Relaxed structures from a DFT study of the fcc Cu(111) / 7.5 N atoms per nm² / fcc Cu(111) junction

They can include metastable forms and reference structures, such as a clean host or a free molecule. Learned potentials proposed many of the starting structures, and made any amorphous part.

The stack (Cu120N5), relaxed in r2SCAN under constraints:
125
Lattice="8.7588 0 0 -4.3794 7.5854 0 0 0 33" pbc="T T F"
Cu 2.92 0 6.5
Cu 7.299 0 6.5
Cu 0.73 1.264 6.5
Cu 5.109 1.264 6.5
Cu -1.46 2.528 6.5
Cu 2.92 2.528 6.5
Cu 0.73 3.793 6.5
Cu 5.109 3.793 6.5
Cu -1.46 5.057 6.5
Cu 2.92 5.057 6.5
Cu -3.65 6.321 6.5
Cu 0.73 6.321 6.5
Cu 1.46 0 8.564
Cu 5.839 0 8.564
Cu -0.73 1.264 8.564
Cu 3.65 1.264 8.564
Cu 1.46 2.528 8.564
Cu 5.839 2.528 8.564
Cu -0.73 3.793 8.564
Cu 3.65 3.793 8.564
Cu -2.92 5.057 8.564
Cu 1.46 5.057 8.564
Cu -0.73 6.321 8.564
Cu 3.65 6.321 8.564
Cu 4.389 0.005 10.61
Cu 2.198 1.265 10.624
Cu 6.576 1.266 10.626
Cu 0.005 2.528 10.625
Cu 4.388 2.531 10.626
Cu -2.182 3.793 10.641
Cu 2.192 3.793 10.609
Cu 0.005 5.058 10.625
Cu 4.388 5.055 10.626
Cu -2.183 6.32 10.626
Cu 2.198 6.321 10.624
Cu -4.369 7.581 10.61
Cu 2.947 0.002 12.672
Cu 0.739 1.253 12.673
Cu 5.131 1.277 12.692
Cu -1.445 2.528 12.704
Cu 2.925 2.541 12.673
Cu 0.727 3.793 12.691
Cu 5.123 3.793 12.704
Cu 2.925 5.045 12.673
Cu -1.445 5.059 12.704
Cu -3.628 6.309 12.692
Cu 0.739 6.334 12.673
Cu 2.947 7.584 12.672
Cu 5.823 0.086 14.734
Cu 3.745 1.284 14.733
Cu 1.408 2.593 14.732
Cu 1.408 4.995 14.732
Cu 3.746 6.303 14.733
Cu -2.935 7.502 14.734
Cu -0.726 1.276 14.755
Cu 5.862 2.552 14.806
Cu -0.747 3.794 14.809
Cu 3.673 3.794 14.756
Cu -2.896 5.035 14.806
Cu -0.726 6.311 14.755
N 2.201 1.267 15.89
N 2.201 6.321 15.89
Cu -1.48 2.585 16.906
Cu 5.183 3.794 16.903
Cu -1.48 5.004 16.906
Cu 7.312 0.01 17.043
Cu 5.14 1.298 17.025
Cu 2.937 2.534 17.049
Cu 0.701 3.794 17.026
Cu 2.937 5.055 17.05
Cu -3.619 6.29 17.025
Cu -1.447 7.578 17.043
Cu 0.737 1.27 17.052
Cu 0.737 6.319 17.052
N -0.746 1.311 18.168
N 3.717 3.794 18.169
N -0.746 6.277 18.168
Cu 4.414 0.041 19.342
Cu -2.18 3.795 19.274
Cu 2.157 3.795 19.342
Cu -4.345 7.548 19.342
Cu 2.201 1.267 19.352
Cu 6.518 1.264 19.372
Cu 4.422 2.474 19.371
Cu 0.043 2.585 19.37
Cu 0.043 5.004 19.37
Cu 4.422 5.115 19.371
Cu -2.241 6.325 19.372
Cu 2.201 6.323 19.352
Cu 1.468 0.004 21.432
Cu 5.848 0 21.432
Cu 3.659 1.264 21.431
Cu 1.471 2.531 21.431
Cu 5.854 2.539 21.425
Cu -0.73 3.795 21.424
Cu -2.905 5.05 21.425
Cu 1.471 5.058 21.431
Cu 3.659 6.325 21.431
Cu -0.72 1.265 21.451
Cu 3.657 3.795 21.451
Cu -0.72 6.324 21.451
Cu 2.923 0.002 23.489
Cu 7.302 0.002 23.489
Cu 0.733 1.267 23.489
Cu 5.112 1.267 23.489
Cu -1.457 2.531 23.489
Cu 2.923 2.531 23.489
Cu 0.733 3.795 23.489
Cu 5.112 3.795 23.489
Cu -1.457 5.059 23.489
Cu 2.923 5.059 23.489
Cu -3.647 6.324 23.489
Cu 0.733 6.324 23.489
Cu 0.003 0.002 25.554
Cu 4.382 0.002 25.554
Cu 2.193 1.267 25.554
Cu 6.572 1.267 25.554
Cu 0.003 2.531 25.554
Cu 4.382 2.531 25.554
Cu -2.187 3.795 25.554
Cu 2.193 3.795 25.554
Cu 0.003 5.059 25.554
Cu 4.382 5.059 25.554
Cu -2.187 6.324 25.554
Cu 2.193 6.324 25.554

The stack (Cu120N5), relaxed in r2SCAN under constraints:
125
Lattice="8.7588 0 0 -4.3794 7.5854 0 0 0 33" pbc="T T F"
Cu 2.92 0 6.5
Cu 7.299 0 6.5
Cu 0.73 1.264 6.5
Cu 5.109 1.264 6.5
Cu -1.46 2.528 6.5
Cu 2.92 2.528 6.5
Cu 0.73 3.793 6.5
Cu 5.109 3.793 6.5
Cu -1.46 5.057 6.5
Cu 2.92 5.057 6.5
Cu -3.65 6.321 6.5
Cu 0.73 6.321 6.5
Cu 1.46 0 8.564
Cu 5.839 0 8.564
Cu -0.73 1.264 8.564
Cu 3.65 1.264 8.564
Cu 1.46 2.528 8.564
Cu 5.839 2.528 8.564
Cu -0.73 3.793 8.564
Cu 3.65 3.793 8.564
Cu -2.92 5.057 8.564
Cu 1.46 5.057 8.564
Cu -0.73 6.321 8.564
Cu 3.65 6.321 8.564
Cu 0.007 0 10.622
Cu 2.197 1.264 10.623
Cu 6.58 1.264 10.622
Cu 0.007 2.528 10.622
Cu 4.38 2.53 10.622
Cu -2.181 3.786 10.623
Cu 2.194 3.791 10.623
Cu 0.01 5.052 10.622
Cu 4.39 5.062 10.622
Cu -2.186 6.323 10.623
Cu 2.198 6.328 10.623
Cu 0.001 7.584 10.622
Cu 2.921 0.01 12.695
Cu 7.325 0.005 12.695
Cu 0.742 1.264 12.683
Cu 5.122 1.264 12.677
Cu -1.434 2.523 12.695
Cu 2.921 2.519 12.695
Cu 0.739 3.78 12.695
Cu 5.122 3.793 12.669
Cu -1.449 5.058 12.681
Cu 2.93 5.057 12.681
Cu -3.64 6.334 12.695
Cu 0.742 6.321 12.669
Cu 5.897 0.057 14.739
Cu 5.897 2.472 14.739
Cu 3.579 3.781 14.742
Cu 1.492 4.986 14.742
Cu -2.887 5.128 14.742
Cu -0.801 6.334 14.742
Cu 1.456 0.019 14.797
Cu -0.7 1.264 14.801
Cu 3.641 1.264 14.767
Cu 1.456 2.51 14.797
Cu -0.715 3.78 14.766
Cu 3.664 6.335 14.766
N 5.114 3.79 15.92
N 0.734 6.325 15.92
Cu 0.036 0.056 16.902
Cu 2.132 1.265 16.896
Cu 0.036 2.475 16.901
Cu 6.613 1.265 17.024
Cu 2.175 3.762 17.023
Cu -2.205 6.353 17.024
Cu 4.374 0.006 17.068
Cu 4.374 2.524 17.07
Cu -2.179 3.787 17.071
Cu 0.003 5.046 17.062
Cu 4.382 5.07 17.06
Cu 2.2 6.329 17.071
N 3.584 1.265 18.183
N -0.693 3.738 18.182
N 3.686 6.377 18.182
Cu 0.734 1.265 19.283
Cu 7.268 0.057 19.383
Cu 5.153 1.265 19.353
Cu 7.268 2.473 19.384
Cu 2.89 2.588 19.384
Cu 0.799 3.797 19.386
Cu 5.112 3.793 19.366
Cu 2.901 5.022 19.352
Cu -1.478 5.093 19.353
Cu -3.581 6.319 19.386
Cu 0.733 6.322 19.366
Cu -1.489 7.527 19.385
Cu 1.457 0.01 21.439
Cu 5.839 0.002 21.444
Cu -0.718 1.265 21.438
Cu 1.457 2.52 21.439
Cu 5.839 2.529 21.444
Cu 3.651 3.796 21.444
Cu -2.915 5.056 21.445
Cu 1.464 5.06 21.445
Cu -0.728 6.32 21.444
Cu 3.653 1.265 21.465
Cu -0.727 3.795 21.464
Cu 3.652 6.321 21.464
Cu 0.008 0.002 23.503
Cu 4.387 0.002 23.503
Cu 2.197 1.266 23.503
Cu 6.577 1.266 23.503
Cu 0.008 2.53 23.503
Cu 4.387 2.53 23.503
Cu -2.182 3.794 23.503
Cu 2.197 3.794 23.503
Cu 0.008 5.058 23.503
Cu 4.387 5.058 23.503
Cu -2.182 6.323 23.503
Cu 2.197 6.323 23.503
Cu 2.927 0.002 25.567
Cu 7.307 0.002 25.567
Cu 0.737 1.266 25.567
Cu 5.117 1.266 25.567
Cu -1.452 2.53 25.567
Cu 2.927 2.53 25.567
Cu 0.737 3.794 25.567
Cu 5.117 3.794 25.567
Cu -1.452 5.058 25.567
Cu 2.927 5.058 25.567
Cu -3.642 6.323 25.567
Cu 0.737 6.323 25.567

The stack (Cu119N5), relaxed in r2SCAN under constraints:
124
Lattice="8.7588 0 0 -4.3794 7.5854 0 0 0 33" pbc="T T F"
Cu 2.92 0 6.5
Cu 7.299 0 6.5
Cu 0.73 1.264 6.5
Cu 5.109 1.264 6.5
Cu -1.46 2.528 6.5
Cu 2.92 2.528 6.5
Cu 0.73 3.793 6.5
Cu 5.109 3.793 6.5
Cu -1.46 5.057 6.5
Cu 2.92 5.057 6.5
Cu -3.65 6.321 6.5
Cu 0.73 6.321 6.5
Cu 1.46 0 8.564
Cu 5.839 0 8.564
Cu -0.73 1.264 8.564
Cu 3.65 1.264 8.564
Cu 1.46 2.528 8.564
Cu 5.839 2.528 8.564
Cu -0.73 3.793 8.564
Cu 3.65 3.793 8.564
Cu -2.92 5.057 8.564
Cu 1.46 5.057 8.564
Cu -0.73 6.321 8.564
Cu 3.65 6.321 8.564
Cu 4.391 0.005 10.611
Cu 2.197 1.263 10.625
Cu 6.574 1.266 10.627
Cu 0.005 2.529 10.626
Cu 4.386 2.527 10.625
Cu -2.183 3.793 10.641
Cu 2.189 3.791 10.611
Cu 0.009 5.057 10.624
Cu 4.387 5.054 10.622
Cu -2.183 6.32 10.622
Cu 2.199 6.321 10.625
Cu -4.371 7.583 10.61
Cu 2.952 0.002 12.669
Cu 7.322 0.003 12.673
Cu 0.735 1.257 12.674
Cu 5.131 1.277 12.703
Cu -1.446 2.526 12.708
Cu 2.922 2.537 12.677
Cu 0.725 3.793 12.702
Cu 5.118 3.786 12.695
Cu 2.921 5.039 12.668
Cu -1.439 5.058 12.695
Cu -3.628 6.308 12.683
Cu 0.742 6.334 12.678
Cu 5.818 0.081 14.748
Cu 3.741 1.287 14.743
Cu 1.413 2.593 14.745
Cu 1.408 4.999 14.743
Cu 3.738 6.303 14.701
Cu -2.934 7.507 14.706
Cu -0.724 1.271 14.772
Cu 5.867 2.549 14.816
Cu -0.748 3.787 14.82
Cu 3.678 3.8 14.758
Cu -2.893 5.029 14.766
Cu -0.737 6.309 14.757
N 2.186 1.24 15.899
N 2.231 6.321 15.899
Cu 5.195 3.804 16.868
Cu -1.493 4.999 16.872
Cu 7.305 0.012 17.046
Cu 5.135 1.289 17.034
Cu -1.478 2.58 16.956
Cu 0.712 3.794 17.035
Cu 2.964 5.066 17.048
Cu -1.468 7.563 17.043
Cu 0.739 1.277 17.055
Cu 2.949 2.536 17.051
Cu 0.73 6.309 17.055
N 3.775 3.831 18.146
N -0.805 6.247 18.148
N -0.713 1.254 18.186
Cu 4.413 0.024 19.321
Cu 2.2 1.256 19.342
Cu -2.18 3.796 19.272
Cu 2.173 3.787 19.321
Cu 2.211 6.318 19.342
Cu 6.517 1.267 19.365
Cu 4.415 2.467 19.359
Cu 0.043 2.588 19.361
Cu 0.053 5.008 19.359
Cu 4.419 5.099 19.425
Cu -2.225 6.321 19.429
Cu -4.344 7.55 19.411
Cu 1.474 0.002 21.448
Cu 3.664 1.255 21.424
Cu 1.475 2.527 21.424
Cu 5.854 2.535 21.423
Cu -0.726 3.793 21.422
Cu -2.901 5.044 21.44
Cu 1.478 5.05 21.424
Cu 3.659 6.319 21.447
Cu 1.471 7.58 21.425
Cu -0.724 1.273 21.465
Cu 3.655 3.777 21.461
Cu -0.703 6.318 21.461
Cu 0.736 1.261 23.494
Cu 5.116 1.261 23.494
Cu -1.453 2.526 23.494
Cu 2.926 2.526 23.494
Cu 0.736 3.79 23.494
Cu 5.116 3.79 23.494
Cu -1.453 5.054 23.494
Cu 2.926 5.054 23.494
Cu -3.643 6.318 23.494
Cu 0.736 6.318 23.494
Cu -1.453 7.582 23.494
Cu 2.926 7.582 23.494
Cu 2.196 1.261 25.558
Cu 6.575 1.261 25.558
Cu 0.006 2.526 25.558
Cu 4.386 2.526 25.558
Cu -2.183 3.79 25.558
Cu 2.196 3.79 25.558
Cu 0.006 5.054 25.558
Cu 4.386 5.054 25.558
Cu -2.183 6.318 25.558
Cu 2.196 6.318 25.558
Cu -4.373 7.582 25.558
Cu 0.006 7.582 25.558

The stack (Cu119N5), relaxed in r2SCAN under constraints:
124
Lattice="8.7588 0 0 -4.3794 7.5854 0 0 0 33" pbc="T T F"
Cu 2.92 0 6.5
Cu 7.299 0 6.5
Cu 0.73 1.264 6.5
Cu 5.109 1.264 6.5
Cu -1.46 2.528 6.5
Cu 2.92 2.528 6.5
Cu 0.73 3.793 6.5
Cu 5.109 3.793 6.5
Cu -1.46 5.057 6.5
Cu 2.92 5.057 6.5
Cu -3.65 6.321 6.5
Cu 0.73 6.321 6.5
Cu 1.46 0 8.564
Cu 5.839 0 8.564
Cu -0.73 1.264 8.564
Cu 3.65 1.264 8.564
Cu 1.46 2.528 8.564
Cu 5.839 2.528 8.564
Cu -0.73 3.793 8.564
Cu 3.65 3.793 8.564
Cu -2.92 5.057 8.564
Cu 1.46 5.057 8.564
Cu -0.73 6.321 8.564
Cu 3.65 6.321 8.564
Cu 4.386 0.001 10.622
Cu 2.199 1.265 10.625
Cu 6.575 1.265 10.622
Cu -0.002 2.527 10.621
Cu 4.383 2.533 10.622
Cu -2.187 3.792 10.625
Cu 2.197 3.784 10.624
Cu 0.009 5.06 10.622
Cu 4.39 5.052 10.624
Cu -2.179 6.328 10.621
Cu 2.193 6.322 10.618
Cu -4.377 7.584 10.622
Cu 2.945 0.007 12.699
Cu 7.3 0.01 12.686
Cu 0.741 1.262 12.684
Cu 5.115 1.274 12.671
Cu 2.943 2.525 12.706
Cu 7.297 2.52 12.699
Cu 0.737 3.783 12.664
Cu 5.116 3.783 12.706
Cu -1.448 5.056 12.687
Cu 2.93 5.057 12.676
Cu -3.628 6.32 12.664
Cu 0.738 6.332 12.686
Cu 1.521 0.052 14.749
Cu 1.487 5.121 14.71
Cu 3.588 6.334 14.707
Cu 5.831 0.023 14.755
Cu 3.679 1.273 14.81
Cu 8.014 1.256 14.77
Cu 1.509 2.47 14.754
Cu 5.826 2.514 14.805
Cu -0.799 3.773 14.751
Cu 3.659 3.787 14.786
Cu -2.882 4.992 14.756
Cu -0.705 6.336 14.769
N 0.747 3.821 15.928
N 5.08 6.326 15.929
Cu 4.425 0.063 16.864
Cu 6.496 1.259 16.857
Cu 2.218 1.267 17.033
Cu 4.411 2.481 16.951
Cu 6.558 3.774 17.032
Cu -0.021 2.524 17.069
Cu 2.197 3.78 17.074
Cu 4.388 5.045 17.066
Cu 0.024 5.089 17.061
Cu -2.174 6.34 17.072
Cu 4.341 7.58 17.066
N 7.901 1.23 18.158
N 3.651 3.796 18.201
N -0.635 6.412 18.159
Cu 0.755 1.273 19.329
Cu 5.111 1.265 19.284
Cu -1.48 5.041 19.33
Cu 2.875 0.054 19.372
Cu 2.886 2.471 19.374
Cu -1.484 2.596 19.372
Cu 0.731 3.805 19.354
Cu 5.177 3.795 19.378
Cu 2.898 5.093 19.421
Cu 0.778 6.325 19.444
Cu 5.099 6.328 19.355
Cu 2.892 7.546 19.441
Cu 1.45 0.012 21.436
Cu 3.655 1.268 21.435
Cu 1.453 2.534 21.436
Cu 5.835 2.526 21.436
Cu -0.735 3.807 21.436
Cu -2.921 5.067 21.438
Cu 5.83 0.018 21.454
Cu -0.726 1.284 21.474
Cu 3.654 3.788 21.478
Cu 1.456 5.059 21.461
Cu -0.747 6.329 21.474
Cu 3.649 6.327 21.46
Cu 0.002 0.008 23.507
Cu 4.381 0.008 23.507
Cu 2.191 1.272 23.507
Cu 6.571 1.272 23.507
Cu 0.002 2.536 23.507
Cu 4.381 2.536 23.507
Cu -2.188 3.801 23.507
Cu 2.191 3.801 23.507
Cu 0.002 5.065 23.507
Cu 4.381 5.065 23.507
Cu -2.188 6.329 23.507
Cu 2.191 6.329 23.507
Cu 2.921 0.008 25.571
Cu 7.301 0.008 25.571
Cu 0.732 1.272 25.571
Cu 5.111 1.272 25.571
Cu -1.458 2.536 25.571
Cu 2.921 2.536 25.571
Cu 0.732 3.801 25.571
Cu 5.111 3.801 25.571
Cu -1.458 5.065 25.571
Cu 2.921 5.065 25.571
Cu -3.648 6.329 25.571
Cu 0.732 6.329 25.571

The stack (Cu118N5), relaxed in r2SCAN under constraints:
123
Lattice="8.7588 0 0 -4.3794 7.5854 0 0 0 33" pbc="T T F"
Cu 2.92 0 6.5
Cu 7.299 0 6.5
Cu 0.73 1.264 6.5
Cu 5.109 1.264 6.5
Cu -1.46 2.528 6.5
Cu 2.92 2.528 6.5
Cu 0.73 3.793 6.5
Cu 5.109 3.793 6.5
Cu -1.46 5.057 6.5
Cu 2.92 5.057 6.5
Cu -3.65 6.321 6.5
Cu 0.73 6.321 6.5
Cu 1.46 0 8.564
Cu 5.839 0 8.564
Cu -0.73 1.264 8.564
Cu 3.65 1.264 8.564
Cu 1.46 2.528 8.564
Cu 5.839 2.528 8.564
Cu -0.73 3.793 8.564
Cu 3.65 3.793 8.564
Cu -2.92 5.057 8.564
Cu 1.46 5.057 8.564
Cu -0.73 6.321 8.564
Cu 3.65 6.321 8.564
Cu 4.388 0.005 10.611
Cu 2.198 1.266 10.626
Cu 6.574 1.264 10.622
Cu 0.009 2.528 10.621
Cu 4.388 2.531 10.623
Cu -2.182 3.793 10.642
Cu 2.192 3.795 10.611
Cu 0.005 5.057 10.623
Cu 4.387 5.059 10.626
Cu -2.186 6.322 10.627
Cu 2.196 6.322 10.625
Cu -4.368 7.579 10.613
Cu 2.942 0.001 12.678
Cu 0.739 1.247 12.674
Cu 5.132 1.278 12.693
Cu -1.442 2.522 12.688
Cu 2.928 2.546 12.669
Cu 0.726 3.793 12.693
Cu 5.119 3.8 12.701
Cu 2.929 5.049 12.678
Cu -1.449 5.066 12.7
Cu -3.627 6.308 12.714
Cu 0.733 6.334 12.67
Cu 2.951 7.581 12.674
Cu 5.83 0.077 14.715
Cu 3.736 1.279 14.713
Cu 1.415 2.582 14.712
Cu 1.42 5 14.715
Cu -0.733 1.287 14.758
Cu 5.86 2.56 14.777
Cu -0.752 3.801 14.779
Cu 3.673 3.786 14.775
Cu -2.895 5.034 14.83
Cu -0.72 6.307 14.773
Cu 3.741 6.304 14.756
Cu -2.935 7.507 14.758
N 2.215 1.289 15.911
N 2.175 6.323 15.91
Cu -1.496 2.61 16.836
Cu 5.188 3.793 16.922
Cu -1.48 5 16.921
Cu 7.279 0.042 17.047
Cu 2.986 2.509 17.049
Cu -3.633 6.315 17.042
Cu 0.726 1.317 17.053
Cu 2.951 5.057 17.055
Cu 0.735 6.269 17.052
Cu -1.456 7.567 17.052
N -0.8 1.409 18.123
N 3.708 3.762 18.165
N -0.713 6.267 18.165
Cu 2.202 1.278 19.33
Cu -2.178 3.793 19.268
Cu 2.19 6.328 19.33
Cu -4.359 7.573 19.3
Cu 4.399 0.032 19.382
Cu 6.532 1.259 19.411
Cu 4.422 2.49 19.416
Cu 0.043 2.571 19.408
Cu 2.173 3.805 19.384
Cu 0.032 5.012 19.415
Cu 4.418 5.123 19.353
Cu -2.245 6.332 19.356
Cu 1.461 0.011 21.418
Cu 5.843 0.003 21.436
Cu 3.653 1.27 21.437
Cu 1.472 2.537 21.435
Cu 5.854 2.543 21.435
Cu -0.732 3.797 21.434
Cu -2.908 5.056 21.421
Cu 1.47 5.066 21.437
Cu 3.657 6.335 21.417
Cu -0.717 1.262 21.467
Cu 3.662 3.812 21.473
Cu -0.737 6.329 21.472
Cu 2.919 0.008 23.496
Cu 7.299 0.008 23.496
Cu 0.729 1.272 23.496
Cu 5.109 1.272 23.496
Cu -1.46 2.537 23.496
Cu 2.919 2.537 23.496
Cu 0.729 3.801 23.496
Cu 5.109 3.801 23.496
Cu -1.46 5.065 23.496
Cu 2.919 5.065 23.496
Cu -3.65 6.329 23.496
Cu 0.729 6.329 23.496
Cu 0 0.008 25.56
Cu 4.379 0.008 25.56
Cu 2.189 1.272 25.56
Cu 6.569 1.272 25.56
Cu 0 2.537 25.56
Cu 4.379 2.537 25.56
Cu -2.19 3.801 25.56
Cu 2.189 3.801 25.56
Cu 0 5.065 25.56
Cu 4.379 5.065 25.56
Cu -2.19 6.329 25.56
Cu 2.189 6.329 25.56

The stack (Cu119N5), relaxed in r2SCAN under constraints:
124
Lattice="8.7588 0 0 -4.3794 7.5854 0 0 0 33" pbc="T T F"
Cu 2.92 0 6.5
Cu 7.299 0 6.5
Cu 0.73 1.264 6.5
Cu 5.109 1.264 6.5
Cu -1.46 2.528 6.5
Cu 2.92 2.528 6.5
Cu 0.73 3.793 6.5
Cu 5.109 3.793 6.5
Cu -1.46 5.057 6.5
Cu 2.92 5.057 6.5
Cu -3.65 6.321 6.5
Cu 0.73 6.321 6.5
Cu 1.46 0 8.564
Cu 5.839 0 8.564
Cu -0.73 1.264 8.564
Cu 3.65 1.264 8.564
Cu 1.46 2.528 8.564
Cu 5.839 2.528 8.564
Cu -0.73 3.793 8.564
Cu 3.65 3.793 8.564
Cu -2.92 5.057 8.564
Cu 1.46 5.057 8.564
Cu -0.73 6.321 8.564
Cu 3.65 6.321 8.564
Cu 4.387 0.005 10.615
Cu 2.198 1.264 10.628
Cu 6.571 1.266 10.622
Cu 0.006 2.528 10.624
Cu 4.385 2.531 10.629
Cu -2.185 3.796 10.636
Cu 2.19 3.79 10.613
Cu 0.007 5.055 10.625
Cu 4.387 5.057 10.623
Cu -2.182 6.322 10.625
Cu 2.195 6.319 10.619
Cu -4.37 7.583 10.609
Cu 2.945 0.006 12.686
Cu 0.739 1.254 12.678
Cu 5.12 1.28 12.701
Cu -1.451 2.532 12.687
Cu 2.922 2.537 12.686
Cu 0.729 3.788 12.699
Cu 5.12 3.797 12.702
Cu 2.924 5.041 12.668
Cu -1.443 5.061 12.698
Cu -3.619 6.316 12.687
Cu 0.738 6.33 12.675
Cu 2.94 7.583 12.657
Cu 5.814 0.085 14.725
Cu -0.734 1.278 14.716
Cu 1.417 4.993 14.742
Cu 3.755 6.295 14.698
Cu 3.711 1.279 14.782
Cu 5.869 2.546 14.796
Cu 1.396 2.577 14.769
Cu -0.742 3.793 14.795
Cu 3.675 3.78 14.759
Cu -2.891 5.037 14.796
Cu -0.73 6.317 14.756
Cu -2.951 7.519 14.765
N 2.118 1.262 15.915
N 2.245 6.346 15.875
Cu -1.4 2.546 16.891
Cu 5.231 3.757 16.886
Cu -1.438 4.989 16.89
Cu 2.862 0.018 17.049
Cu 7.476 0.041 16.954
Cu 5.173 1.285 16.992
Cu 0.729 3.769 16.996
Cu 2.967 5.046 17.009
Cu -3.583 6.26 16.993
Cu 0.776 6.351 17.013
Cu 2.868 2.495 17.054
N -0.535 1.31 18.046
N 3.742 3.761 18.106
N -0.706 6.306 18.112
Cu 6.64 1.267 19.218
Cu -2.099 3.785 19.205
Cu -4.255 7.557 19.227
Cu 4.5 0.047 19.279
Cu 2.284 1.266 19.325
Cu 4.512 2.468 19.302
Cu 0.128 2.575 19.265
Cu 2.218 3.803 19.301
Cu 0.112 5.011 19.292
Cu 4.49 5.103 19.286
Cu -2.178 6.313 19.326
Cu 2.284 6.335 19.273
Cu 5.934 0.01 21.344
Cu 5.94 2.529 21.34
Cu -0.646 3.793 21.344
Cu 3.742 6.327 21.346
Cu 1.54 0.001 21.365
Cu -0.642 1.264 21.358
Cu 3.743 1.265 21.371
Cu 1.542 2.534 21.364
Cu 3.737 3.793 21.379
Cu -2.829 5.041 21.354
Cu 1.549 5.069 21.359
Cu -0.642 6.326 21.38
Cu 3.002 0.003 23.413
Cu 7.381 0.003 23.413
Cu 0.812 1.267 23.413
Cu 5.191 1.267 23.413
Cu -1.378 2.531 23.413
Cu 3.002 2.531 23.413
Cu 0.812 3.795 23.413
Cu 5.191 3.795 23.413
Cu -1.378 5.06 23.413
Cu 3.002 5.06 23.413
Cu -3.567 6.324 23.413
Cu 0.812 6.324 23.413
Cu 0.082 0.003 25.478
Cu 4.461 0.003 25.478
Cu 2.272 1.267 25.478
Cu 6.651 1.267 25.478
Cu 0.082 2.531 25.478
Cu 4.461 2.531 25.478
Cu -2.108 3.795 25.478
Cu 2.272 3.795 25.478
Cu 0.082 5.06 25.478
Cu 4.461 5.06 25.478
Cu -2.108 6.324 25.478
Cu 2.272 6.324 25.478

The stack (Cu118N5), relaxed in r2SCAN under constraints:
123
Lattice="8.7588 0 0 -4.3794 7.5854 0 0 0 33" pbc="T T F"
Cu 2.92 0 6.5
Cu 7.299 0 6.5
Cu 0.73 1.264 6.5
Cu 5.109 1.264 6.5
Cu -1.46 2.528 6.5
Cu 2.92 2.528 6.5
Cu 0.73 3.793 6.5
Cu 5.109 3.793 6.5
Cu -1.46 5.057 6.5
Cu 2.92 5.057 6.5
Cu -3.65 6.321 6.5
Cu 0.73 6.321 6.5
Cu 1.46 0 8.564
Cu 5.839 0 8.564
Cu -0.73 1.264 8.564
Cu 3.65 1.264 8.564
Cu 1.46 2.528 8.564
Cu 5.839 2.528 8.564
Cu -0.73 3.793 8.564
Cu 3.65 3.793 8.564
Cu -2.92 5.057 8.564
Cu 1.46 5.057 8.564
Cu -0.73 6.321 8.564
Cu 3.65 6.321 8.564
Cu 0 0.001 10.62
Cu 2.198 1.264 10.628
Cu 6.574 1.264 10.622
Cu 0 2.528 10.62
Cu 4.383 2.532 10.622
Cu -2.187 3.792 10.62
Cu 2.2 3.784 10.623
Cu 0.01 5.06 10.624
Cu 4.389 5.054 10.624
Cu -2.18 6.33 10.623
Cu 2.192 6.322 10.62
Cu 0.004 7.582 10.622
Cu 2.944 0.006 12.711
Cu 7.297 0.009 12.69
Cu 0.741 1.265 12.69
Cu 5.109 1.265 12.662
Cu 2.944 2.523 12.711
Cu 7.297 2.52 12.69
Cu 0.747 3.784 12.659
Cu 5.116 3.784 12.698
Cu -1.449 5.057 12.682
Cu 2.931 5.057 12.682
Cu -3.633 6.331 12.659
Cu 0.736 6.33 12.698
Cu -0.788 3.774 14.715
Cu -2.887 5.002 14.723
Cu 1.493 5.113 14.722
Cu 3.591 6.341 14.715
Cu 5.823 0.019 14.763
Cu 1.514 0.054 14.764
Cu 3.68 1.265 14.823
Cu 8.008 1.265 14.772
Cu 1.513 2.475 14.764
Cu 5.823 2.511 14.763
Cu 3.67 3.786 14.79
Cu -0.709 6.329 14.79
N 0.714 3.817 15.94
N 5.093 6.298 15.94
Cu 6.473 1.265 16.82
Cu 4.413 0.057 16.916
Cu 4.413 2.473 16.916
Cu 2.196 1.265 17.042
Cu -0.061 2.539 17.066
Cu 2.201 3.773 17.075
Cu 4.422 5.017 17.066
Cu 0.042 5.099 17.066
Cu -2.178 6.343 17.075
Cu 4.319 7.576 17.066
N 7.841 1.265 18.13
N 3.704 3.759 18.18
N -0.675 6.356 18.18
Cu 0.738 1.265 19.309
Cu 5.11 1.265 19.278
Cu 0.717 3.8 19.342
Cu 5.097 6.316 19.342
Cu 2.873 0.058 19.366
Cu 2.873 2.473 19.366
Cu -1.482 2.578 19.421
Cu 5.158 3.789 19.434
Cu -1.485 5.041 19.393
Cu 2.895 5.075 19.393
Cu 0.778 6.327 19.433
Cu 2.898 7.538 19.421
Cu 1.444 0.006 21.428
Cu 5.83 0.013 21.448
Cu 3.65 1.266 21.433
Cu 1.444 2.526 21.429
Cu 5.83 2.518 21.448
Cu -0.738 3.8 21.447
Cu 3.642 6.317 21.447
Cu -0.726 1.266 21.479
Cu 3.635 3.782 21.485
Cu 1.452 5.053 21.451
Cu 5.832 5.064 21.451
Cu -0.745 6.335 21.485
Cu 4.376 0.002 23.508
Cu 8.756 0.002 23.508
Cu 2.186 1.266 23.508
Cu 6.566 1.266 23.508
Cu -0.003 2.53 23.508
Cu 4.376 2.53 23.508
Cu 2.186 3.794 23.508
Cu 6.566 3.794 23.508
Cu -0.003 5.059 23.508
Cu 4.376 5.059 23.508
Cu -2.193 6.323 23.508
Cu 2.186 6.323 23.508
Cu 2.916 0.002 25.573
Cu 7.296 0.002 25.573
Cu 0.727 1.266 25.573
Cu 5.106 1.266 25.573
Cu 2.916 2.53 25.573
Cu 7.296 2.53 25.573
Cu 0.727 3.794 25.573
Cu 5.106 3.794 25.573
Cu -1.463 5.059 25.573
Cu 2.916 5.059 25.573
Cu 0.727 6.323 25.573
Cu 5.106 6.323 25.573
